Relaxed structures: amorphous Si67B17Al16 oxide

A learned potential made each cell by melting and quenching, and DFT then relaxed it at 0 K.

A cell of the glass, with its volume free (Al6B6O66Si24), relaxed in r2SCAN+rVV10:
102
Lattice="11.6456 0 0 0 11.6456 0 0 0 11.6456" pbc="T T T"
O 2.711 7.685 0.179
Si 11.065 5.254 0.491
O 0.181 8.311 0.494
B 8.492 0.626 0.725
Si 4.191 7.36 0.79
Si 3.424 1.975 0.886
O 2.871 3.485 1.052
O 4.129 5.77 1.134
O 9.113 11.113 1.053
O 5.022 2.038 1.152
Si 6.555 2.523 1.287
O 11.344 3.972 1.392
O 7.504 1.187 1.509
O 9.465 8.534 1.512
O 6.999 9.545 1.468
Si 10.939 7.989 1.8
O 10.907 6.312 1.88
Si 8.512 9.826 1.853
O 2.631 1.048 1.951
Si 3.209 4.762 1.995
O 4.595 8.177 2.077
O 4.523 10.955 2.213
O 6.79 3.601 2.42
Al 5.544 9.584 2.446
O 1.865 5.38 2.626
Al 0.229 4.899 2.787
O 2.058 10.148 2.756
Si 3.125 11.383 2.796
O 0.004 8.487 3.14
O 4.093 4.264 3.285
O 8.695 10.071 3.451
Si 0.943 9.636 3.813
Al 7.177 4.047 3.992
O 6.104 9.756 4.101
O 11.641 10.915 4.12
O 11.241 4.488 4.315
O 3.133 0.297 4.351
O 7.537 5.639 4.453
Si 7.611 9.663 4.578
B 2.524 1.417 4.83
O 8.218 2.898 4.769
Si 4.082 3.841 4.815
O 10.256 1.231 5.026
O 1.182 1.502 5.047
O 5.716 3.444 5.063
O 7.925 8.177 5.121
O 3.263 2.528 5.157
O 1.555 9.055 5.166
Si 11.64 0.401 5.252
Si 7.158 6.808 5.479
O 5.524 6.962 5.545
Si 9.36 2.334 5.686
O 6.183 1.21 5.782
Si 10.96 4.767 5.841
O 7.929 10.75 5.787
O 3.786 4.978 5.883
B 6.205 2.544 6.007
O 10.321 6.291 6.168
O 10.136 3.516 6.493
Si 4.395 6.338 6.546
Si 7.229 0.248 6.587
Al 1.961 8.472 6.695
O 0.035 11.453 6.715
O 0.604 5.322 6.766
B 11.523 6.506 6.81
O 3.178 7.319 6.773
O 8.449 1.506 6.982
O 7.591 6.45 7.011
O 6.684 3.065 7.211
O 0.329 7.712 7.353
B 7.749 2.512 7.834
O 5.189 5.925 7.932
O 2.089 9.739 7.977
O 6.624 11.436 7.972
Al 0.676 10.987 8.214
Si 6.662 6.505 8.335
O 4.218 0.399 8.911
O 6.435 8.03 8.875
Si 11.396 8.254 8.907
O 11.192 9.821 8.875
O 1.502 0.658 8.99
O 8.183 2.727 9.064
O 3.901 8.669 9.089
B 2.901 9.569 9.136
O 10.128 7.324 9.221
Si 5.714 11.584 9.321
O 7.538 5.756 9.467
Si 2.836 0.391 9.827
O 1.078 7.859 9.761
Al 9.1 6.174 9.942
Si 5.33 8.641 9.887
O 6.411 1.117 10.143
O 5.747 10.197 10.14
O 2.734 10.42 10.2
Si 7.646 2.099 10.478
O 3.093 1.377 11.062
O 8.828 1.232 11.163
O 9.772 5.3 11.216
O 5.212 7.713 11.194
Si 1.242 7.413 11.308
O 0.732 5.862 11.391
O 7.064 3.184 11.507

A cell of the glass, with its volume free (Al6B6O66Si24), relaxed in r2SCAN+rVV10:
102
Lattice="11.2906 0 0 0 11.2906 0 0 0 11.2906" pbc="T T T"
Si 6.188 2.949 0.196
O 4.693 2.327 0.368
B 0.122 7.193 0.413
Al 10.808 4.362 0.511
Si 3.353 1.43 0.614
O 9.207 5.069 0.644
Si 8.815 6.589 0.823
O 10.14 7.552 0.79
O 1.255 7.762 0.851
O 5.991 8.38 0.884
O 2.103 2.274 1.122
O 7.317 2.652 1.287
O 10.367 2.731 1.306
O 3.855 0.3 1.651
O 2.855 9.218 1.83
Al 0.74 2.761 2.027
O 0.576 4.544 2.05
B 1.733 8.448 1.957
O 7.847 6.929 2.057
Al 8.817 2.779 2.228
Si 6.614 7.967 2.32
Si 3.238 10.546 2.687
O 7.28 9.229 3.075
O 1.146 8.415 3.165
O 8.943 1.379 3.302
O 5.503 7.304 3.272
O 9.901 8.818 3.332
O 1.898 11.144 3.408
O 8.88 4.083 3.481
O 0.826 2.289 3.667
Al 0.758 5.143 3.805
O 2.394 5.785 3.775
O 10.846 6.394 3.83
O 4.43 10.296 3.803
Si 11.123 7.942 3.966
O 3.475 3.721 4.114
Si 8.534 9.14 4.094
O 4.203 1.514 4.192
B 3.396 5.103 4.292
Si 1.115 0.902 4.372
Si 9.402 0.606 4.583
O 7.029 5.711 4.646
Si 7.992 4.435 4.742
Si 5.672 6.596 4.722
O 10.954 0.292 4.826
B 4.06 2.726 4.789
Si 4.774 0.156 4.89
O 6.938 3.162 4.896
O 8.622 10.535 4.853
O 4.42 5.673 5.031
O 6.311 0.543 5.308
O 8.329 8.047 5.266
O 0.756 4.541 5.513
O 11.268 8.389 5.526
O 1.921 1.062 5.773
Si 7.07 1.859 5.766
O 8.72 1.439 5.948
O 5.876 7.664 5.943
O 4.572 2.804 6.091
O 1.824 9.745 6.13
O 8.703 4.537 6.273
B 0.543 9.308 6.329
O 4.104 11.046 6.302
Si 7.355 7.958 6.545
Si 2.525 11.119 6.646
O 2.948 4.233 7.049
Si 1.32 4.334 6.983
B 4.108 3.6 7.109
O 7.054 2.248 7.412
O 11.118 9.805 7.409
O 7.843 6.741 7.486
O 7.455 9.251 7.48
O 0.763 3.002 7.726
Si 8.563 5.329 7.674
Al 8.731 1.462 7.788
O 1.053 5.523 8.084
O 2.339 0.096 8.194
O 4.937 3.689 8.227
O 8.232 0.118 8.625
O 9.654 2.616 8.56
Si 6.402 3.18 8.614
O 9.81 5.562 8.65
O 7.328 4.618 8.684
O 0.143 7.693 8.948
Si 11.044 9.242 8.931
Si 8.065 9.86 8.856
Si 11.195 2.692 9.068
Si 0.004 6.096 9.139
O 9.487 9.284 9.374
Si 1.599 0.181 9.624
O 0.395 1.252 9.611
O 5.636 7.11 9.76
O 0.802 10.055 9.875
O 6.626 2.373 9.957
O 7.001 9.489 10.032
Al 6.606 5.692 10.066
O 0.031 3.803 10.205
O 2.8 0.575 10.615
Si 6.493 8.121 10.667
O 0.198 6.08 10.822
O 7.8 6.946 10.794
O 6.059 4.543 11.171

A cell of the glass, with its volume free (Al6B6O66Si24), relaxed in r2SCAN+rVV10:
102
Lattice="11.1811 0 0 0 11.1811 0 0 0 11.1811" pbc="T T T"
O 9.976 9.47 0.196
Al 1.333 3.587 0.26
O 7.638 10.465 0.445
Si 6.399 0.281 0.491
Si 5.353 4.334 0.53
O 4.477 5.716 0.451
Si 0.367 9.347 0.5
O 6.936 1.785 0.728
O 1.032 10.841 0.668
Si 2.263 0.65 0.917
O 6.908 4.404 0.904
O 0.191 4.725 0.982
Al 4.462 7.521 1.005
Si 7.866 3.09 1.101
O 4.567 3.158 1.22
O 1.971 2.21 1.354
O 5.388 10.946 1.596
O 2.298 4.608 1.859
O 5.917 7.408 1.933
O 3.224 8.408 1.879
O 0.648 8.543 1.874
B 0.942 4.931 2.08
O 3.152 0.163 2.173
Al 3.218 3.192 2.284
B 4.466 0.065 2.544
O 8.42 3.11 2.609
Si 1.954 8.555 2.877
O 0.5 5.227 3.326
Si 5.966 6.998 3.437
O 5.605 5.389 3.643
O 4.823 0.326 3.827
O 3.764 2.747 3.815
O 2.003 7.283 3.883
O 1.691 9.829 3.904
Si 8.412 3.212 4.238
O 7.404 7.209 4.192
O 4.819 7.851 4.259
Si 1.126 6.108 4.534
Si 3.979 1.436 4.701
O 9.17 1.843 4.716
O 6.827 3.261 4.704
O 11.11 0.482 4.91
O 9.148 4.482 4.885
O 2.504 0.903 5.037
Si 5.891 4.552 5.014
Si 1.389 10.933 5.062
B 10.379 1.576 5.292
O 11.111 6.632 5.423
O 2.051 5.172 5.521
O 4.484 4.299 5.782
Si 7.33 7.01 5.812
Al 9.766 5.717 5.908
Si 4.712 8.053 5.855
O 4.794 1.704 6.057
O 6.646 5.539 6.071
O 10.864 2.461 6.254
O 6.26 8.091 6.342
O 3.899 9.364 6.301
Si 3.383 5.285 6.395
O 3.926 6.786 6.506
O 8.718 6.938 6.566
O 1.499 10.34 6.58
Si 2.733 9.678 7.389
Si 5.486 1.909 7.482
O 10.364 4.894 7.512
Si 10.844 3.254 7.632
O 6.553 0.738 7.707
O 6.089 3.433 7.711
O 3.153 4.801 8.008
O 2.142 8.348 8.049
O 1.209 3.385 8.094
O 5.945 9.018 8.538
O 4.317 1.809 8.637
B 10.597 5.906 8.565
O 3.414 10.565 8.572
O 9.825 2.601 8.684
B 2.196 4.036 8.708
O 0.663 6.37 8.693
Al 6.79 10.506 8.667
Si 6.17 4.652 8.762
O 5.343 6.175 8.861
O 7.711 5.011 9
O 8.395 10.176 9.177
Si 1.605 7.572 9.346
B 8.254 6.222 9.384
O 9.613 6.351 9.353
Si 4.091 0.482 9.524
Si 5.957 7.738 9.479
O 7.49 7.259 9.795
Al 3.804 5.483 9.899
O 5.266 4.082 10.034
O 5.641 0.092 10.141
O 2.455 4.133 10.066
O 2.768 6.821 10.102
Si 10.008 2.249 10.285
O 0.935 8.618 10.356
O 0.365 2.489 10.55
O 9.616 0.743 10.624
O 5.043 8.144 10.696
Si 8.945 10.463 10.651
O 3.17 0.768 10.776
O 9.017 3.189 11.164

A cell of the glass, with its volume free (Al5B7O66Si24), relaxed in r2SCAN+rVV10:
102
Lattice="11.3871 0 0 0 11.3871 0 0 0 11.3871" pbc="T T T"
O 8.323 7.804 0.139
O 0.494 2.363 0.195
O 4.08 11.004 0.212
O 0.666 8.331 0.604
O 9.118 5.36 0.832
O 7.056 10.113 0.85
Si 7.136 0.381 0.905
B 3.043 11.103 1.001
O 11.289 10.88 1.068
O 8.62 0.737 1.341
Al 10.704 5.936 1.309
Si 7.764 8.75 1.326
O 2.58 1.086 1.354
O 4.734 3.614 1.371
Si 1.185 2.046 1.57
O 0.828 5.15 1.611
Si 0.824 9.648 1.552
O 2.363 10.094 1.605
B 2.062 4.718 1.849
B 4.549 4.878 1.815
O 5.957 0.929 1.871
O 3.235 5.415 1.917
Al 3.823 2.329 2.021
O 2.208 3.287 2.043
Al 9.789 11.065 1.952
O 9.179 9.313 2.101
O 5.612 5.638 2.187
O 6.951 7.894 2.404
O 10.303 6.956 2.626
O 0.192 1.844 2.78
O 0.251 9.185 3.006
Si 6.355 6.621 3.227
Si 10.21 8.423 3.171
Si 5.824 1.242 3.454
O 4.273 1.665 3.54
O 9.899 0.06 3.627
O 6.791 2.489 3.829
Si 10.54 1.473 3.991
O 7.618 5.899 3.981
O 9.427 2.635 4.177
O 6.343 11.297 4.228
O 5.322 7.058 4.348
O 9.535 8.605 4.6
Si 7.977 2.595 4.919
O 11.379 1.334 5.348
O 3.651 4.707 5.344
Al 4.116 6.401 5.333
Si 8.033 5.525 5.497
O 2.853 7.537 5.482
Si 6.945 11.308 5.741
O 7.803 3.95 5.775
O 9.585 5.857 5.803
O 7.847 1.279 5.874
Si 9.323 9.338 6.033
O 0.377 7.318 6.141
O 7.859 10.02 6.063
O 4.808 2.471 6.33
O 10.526 10.363 6.315
Si 3.598 3.556 6.456
Si 11.11 0.428 6.649
O 2.21 2.707 6.643
O 7.149 6.368 6.565
Si 1.864 7.588 6.718
O 5.634 11.377 6.689
Si 10.38 6.841 6.806
O 4.842 6.444 7.106
O 9.45 8.141 7.127
O 1.156 0.322 7.381
Si 4.997 1.288 7.434
B 6.211 6.677 7.464
O 10.075 1.214 7.599
O 1.967 8.933 7.611
Si 2.055 1.587 7.829
O 2.319 6.391 7.793
O 3.804 4.216 7.962
O 3.548 1.031 8.145
O 10.851 6.059 8.14
Si 3.733 5.788 8.237
O 6.079 1.727 8.543
O 6.438 7.161 8.697
B 9.449 1.052 8.803
O 8.291 0.34 8.89
B 2.036 8.919 8.988
O 1.285 2.23 9.117
Si 6.751 0.532 9.426
O 5.843 10.607 9.404
Si 10.458 5.597 9.602
O 0.946 8.228 9.592
O 8.882 5.869 9.744
O 4.255 6.155 9.705
O 3.033 9.428 9.685
O 10.076 1.622 9.89
O 10.974 4.111 9.889
Si 0.006 2.557 10.05
Si 5.634 6.949 10.13
Al 4.595 9.837 10.354
O 11.179 6.539 10.84
B 0.53 7.772 10.769
O 6.822 1.113 10.916
O 5.292 8.304 10.865
O 6.596 5.951 10.997
Si 8.19 6.185 11.191

A cell of the glass, with its volume free (Al6B6O66Si24), relaxed in r2SCAN+rVV10:
102
Lattice="11.3023 0 0 0 11.3023 0 0 0 11.3023" pbc="T T T"
O 8.738 7.673 0.043
O 3.642 1.809 0.079
O 9.104 5.1 0.068
O 9.677 0.063 0.157
O 7.438 1.34 0.248
O 6.243 3.574 0.234
O 11.292 2.133 0.352
Al 2.686 5.53 0.441
O 2.022 3.858 0.583
O 0.853 10.877 0.663
Si 0.62 9.328 0.926
O 4.37 5.915 0.989
Si 8.354 0.316 1.055
B 9.98 5.233 1.081
O 7.549 10.193 1.163
Si 9.432 7.907 1.491
Al 0.783 2.996 1.631
O 5.88 7.964 1.636
O 10.806 4.353 1.689
O 10.217 6.469 1.741
O 10.502 9.069 1.685
O 1.734 6.398 1.853
O 1.8 8.803 1.914
Si 6.98 9.047 2.149
B 2.351 7.619 2.221
Si 4.904 6.839 2.261
O 8.69 0.917 2.568
O 1.328 1.622 2.563
O 8.261 8.104 2.56
Al 0.382 5.589 2.824
O 3.565 7.555 2.832
O 1.359 4.143 3.134
O 5.565 5.769 3.26
O 6.399 9.757 3.456
B 2.305 3.669 4.034
O 3.568 4.155 3.952
Si 9.297 0.73 4.066
Si 1.039 1.455 4.116
O 10.704 1.488 4.297
O 11.139 6.239 4.3
O 9.362 10.462 4.332
Si 5.042 4.682 4.391
O 6.102 3.495 4.543
O 1.576 0.112 4.824
O 1.876 2.675 4.873
Si 6.546 9.218 4.976
B 9.275 9.253 4.984
O 5.482 8.026 5.183
O 8.058 8.684 5.242
O 10.434 8.598 5.255
O 8.408 1.434 5.365
Si 11.053 7.145 5.615
O 4.817 5.52 5.749
Al 6.932 2.725 5.831
O 6.271 10.486 5.885
O 3.904 0.413 6.088
O 1.263 7.319 6.165
Si 2.371 11.241 6.22
Si 5.105 6.975 6.384
O 2.365 9.678 6.542
B 8.883 1.012 6.713
Si 5.354 0.182 6.759
O 6.121 1.576 6.811
O 10.14 6.47 6.801
O 7.715 3.838 6.897
O 8.915 11.006 7
O 3.736 7.482 7.086
Si 2.288 8.178 7.077
O 1.614 0.835 7.355
O 6.346 6.893 7.369
O 9.311 1.93 7.589
O 8.541 8.937 7.978
B 8.372 10.264 8.049
Si 8.63 3.323 8.101
O 5.183 10.673 8.153
Si 10.009 5.951 8.305
O 9.853 4.359 8.401
Al 7.335 7.777 8.419
O 1.689 8.266 8.57
Si 1.745 1.071 8.942
O 7.583 10.888 9.017
O 8.567 6.493 9.052
O 11.155 6.486 9.283
O 3.102 0.302 9.427
O 2.048 2.631 9.411
Si 6.119 10.2 9.411
O 7.853 3.044 9.491
O 6.321 8.628 9.544
O 0.375 0.539 9.624
O 5.538 1.796 9.701
Si 1.083 7.429 9.788
Si 4.384 0.794 10.305
O 3.853 4.404 10.415
O 2.176 6.521 10.476
Si 6.794 2.435 10.559
Si 2.914 3.099 10.699
O 6.646 6.071 10.66
Si 8.204 6.29 10.679
O 5.268 10.786 10.702
O 0.493 8.477 10.87
Al 5.389 4.975 11.111
Si 11.177 0.633 11.181

A cell of the glass, with its volume free (Al6B6O66Si24), relaxed in r2SCAN+rVV10:
102
Lattice="11.2824 0 0 0 11.2824 0 0 0 11.2824" pbc="T T T"
O 2.273 7.271 0.093
O 3.304 4.48 0.165
O 4.341 9.757 0.255
O 11.14 4.818 0.444
O 7.54 3.034 0.495
O 0.97 1.763 0.632
Si 10.164 9.577 0.62
O 4.968 6.603 0.722
B 5.682 5.491 0.835
O 0.109 8.558 0.757
Si 8.848 2.303 1.069
Si 1.517 8.002 1.305
O 2.868 0.254 1.359
Si 3.52 4.201 1.728
Si 3.653 10.183 1.654
O 8.456 0.994 1.896
Si 2.017 1.492 1.884
Si 10.565 4.621 1.931
O 3.076 2.719 2.008
O 9.681 3.287 2.046
O 5.199 4.533 1.969
O 2.535 9.073 2.007
O 9.542 9.916 2.075
O 9.717 5.908 2.409
O 1.088 7.005 2.49
O 4.831 10.486 2.707
O 2.979 5.287 2.761
O 0.543 4.476 2.95
Si 8.638 10.995 2.875
B 5.943 9.85 3.21
O 7.167 10.434 3.194
Si 1.524 5.716 3.323
O 1.47 1.25 3.391
Si 5.591 4.634 3.69
O 7.932 7.094 3.737
O 5.749 8.613 3.719
O 7.049 4.024 3.762
Si 9.295 6.269 3.938
O 9.409 0.07 4.248
O 5.534 6.144 4.194
O 4.527 3.679 4.394
Si 6.527 7.426 4.478
O 10.414 7.131 4.741
O 9.188 4.895 4.799
Si 1.196 1.861 4.911
O 10.905 2.205 4.899
O 1.534 6.08 4.888
O 8.364 2.285 5.043
O 2.112 3.197 5.105
Si 7.994 3.837 5.101
Si 9.609 1.308 5.288
Si 3.565 3.578 5.72
Si 0.374 6.818 5.745
O 6.812 7.731 5.997
O 1.44 0.911 6.198
O 0.882 8.242 6.362
O 7.286 4.153 6.482
O 3.66 4.914 6.585
O 4.05 2.366 6.692
O 9.692 0.827 6.81
O 11.244 5.888 7.019
O 4.032 7.576 7.287
Al 7.336 7.284 7.564
Al 4.449 5.944 7.706
O 8.741 6.248 7.731
Al 1.223 0.529 7.865
Si 0.67 8.777 7.881
O 0.127 10.328 7.911
O 6.157 6.082 8.108
O 4.408 10.145 8.052
Al 7.024 4.505 8.159
Si 10.25 6.371 8.233
Al 9.942 0.116 8.325
Si 4.461 2.547 8.261
Si 3.718 8.719 8.31
B 3.968 0.089 8.503
O 5.534 3.659 8.531
O 10.802 7.891 8.588
O 7.676 8.574 8.605
O 2.12 8.782 8.635
O 2.661 0.31 8.718
O 4.901 1.06 8.742
O 3.141 3.066 9.118
O 0.03 1.149 9.19
O 8.618 10.932 9.272
O 3.605 5.758 9.363
O 7.898 4.042 9.604
O 10.375 5.555 9.619
O 1.214 4.611 9.808
O 4.553 8.303 9.776
Si 7.952 9.561 9.799
Si 2.785 4.407 9.899
B 0.044 5.012 10.4
O 6.467 9.757 10.522
B 5.213 9.332 10.62
Al 3.815 6.936 10.749
B 7.392 4.02 10.83
Si 11.145 1.142 10.869
O 8.971 9.013 10.962
O 9.798 1.992 11.074
O 10.877 10.886 11.24
O 6.618 5.112 11.273
